Relaxed surfaces of SrLaO (C2/m)

Miller indices refer to the conventional cell with roughly a = 26.3 Å, b = 4.2 Å, c = 8.2 Å, beta = 92.7°. A slab's termination, or an adsorbate's site, needn't be the most stable one. Unless it was free, the lattice is the bulk crystal's, which may come from another functional.

A (100) slab with La4O4 beyond the crystal's formula (La8O8Sr4, net moment 3.8 μB), relaxed in r2SCAN+rVV10:
20
Lattice="4.1572 0 0 0 8.1781 0 0 0 31.1872" pbc="T T F"
La 0 0.76 7.822
La 0 4.848 7.852
O 2.079 0.76 8.968
O 0 2.8 9.026
O 2.079 4.847 9.022
O 0 6.898 9.023
La 2.079 2.784 10.182
La 2.079 6.913 10.179
Sr 0 0.749 13.717
Sr 2.079 4.869 13.924
Sr 2.079 2.313 17.263
Sr 0 6.433 17.47
La 2.079 0.269 21.008
La 2.079 4.398 21.005
O 0 0.284 22.165
O 2.079 2.334 22.165
O 0 4.382 22.161
O 2.079 6.421 22.219
La 0 2.334 23.335
La 0 6.422 23.365

A (100) slab with La2O2 beyond the crystal's formula (La16O16Sr14, net moment 3.7 μB), relaxed in r2SCAN+rVV10:
46
Lattice="4.1572 0 0 0 16.3563 0 0 0 38.6739" pbc="T T F"
Sr 0 2.705 7.834
Sr 2.079 6.52 8.275
Sr 2.079 15.258 8.285
La 0 8.903 11.507
La 0 0.727 11.608
La 0 4.848 11.613
La 0 13.084 11.594
O 2.079 8.929 12.633
O 0 10.973 12.679
O 2.079 0.759 12.774
O 0 2.794 12.783
O 2.079 4.856 12.774
O 0 6.92 12.77
O 2.079 13.028 12.78
O 0 15.065 12.844
La 2.079 6.932 13.92
La 2.079 10.949 13.868
La 2.079 2.788 13.95
La 2.079 15.082 13.979
Sr 0 8.944 17.432
Sr 0 0.754 17.485
Sr 2.079 4.88 17.667
Sr 2.079 13.036 17.676
Sr 2.079 2.302 21.007
Sr 2.079 10.502 20.998
Sr 0 6.428 21.189
Sr 0 14.594 21.242
La 2.079 4.394 24.724
La 2.079 8.456 24.695
La 2.079 0.25 24.754
La 2.079 12.589 24.806
O 0 8.473 25.83
O 0 0.262 25.904
O 2.079 2.326 25.9
O 0 4.388 25.89
O 2.079 6.423 25.9
O 2.079 10.51 25.894
O 0 12.565 25.995
O 2.079 14.609 26.041
La 0 2.334 27.061
La 0 6.454 27.066
La 0 10.454 27.08
La 0 14.635 27.167
Sr 2.079 0.661 30.399
Sr 2.079 8.28 30.389
Sr 0 4.477 30.84

A (100) slab with Sr4 beyond the crystal's formula (La4O4Sr8, net moment 3 μB), relaxed in r2SCAN+rVV10:
16
Lattice="4.1572 0 0 0 8.1781 0 0 0 32.5894" pbc="T T F"
Sr 0 0.619 8.049
Sr 2.079 4.749 8.09
Sr 2.079 2.301 11.415
Sr 0 6.402 11.56
La 2.079 0.266 15.115
La 2.079 4.373 15.126
O 0 0.274 16.26
O 2.079 2.32 16.31
O 0 4.364 16.28
O 2.079 6.41 16.329
La 0 2.311 17.463
La 0 6.417 17.474
Sr 2.079 0.282 21.03
Sr 0 4.383 21.175
Sr 0 1.935 24.5
Sr 2.079 6.065 24.54

A (100) slab with Sr6 beyond the crystal's formula (La8O8Sr14, net moment 3.9 μB), relaxed in r2SCAN+rVV10:
30
Lattice="4.1572 0 0 0 16.3563 0 0 0 32.5894" pbc="T T F"
Sr 0 0.798 8.136
Sr 2.079 4.665 8.204
Sr 2.079 13.36 8.193
Sr 2.079 10.541 11.286
Sr 2.079 2.295 11.505
Sr 0 6.335 11.593
Sr 0 14.602 11.648
La 2.079 4.367 15.122
La 2.079 8.452 15.053
La 2.079 12.568 15.143
La 2.079 0.246 15.162
O 0 8.469 16.2
O 0 0.252 16.298
O 2.079 2.313 16.313
O 0 4.37 16.276
O 2.079 6.432 16.291
O 2.079 10.496 16.292
O 0 12.544 16.297
O 2.079 14.571 16.39
La 0 6.438 17.427
La 0 10.472 17.446
La 0 2.317 17.467
La 0 14.588 17.537
Sr 2.079 8.438 20.942
Sr 2.079 0.349 20.996
Sr 0 4.388 21.085
Sr 0 12.499 21.304
Sr 0 2.018 24.385
Sr 0 9.68 24.396
Sr 2.079 5.885 24.454
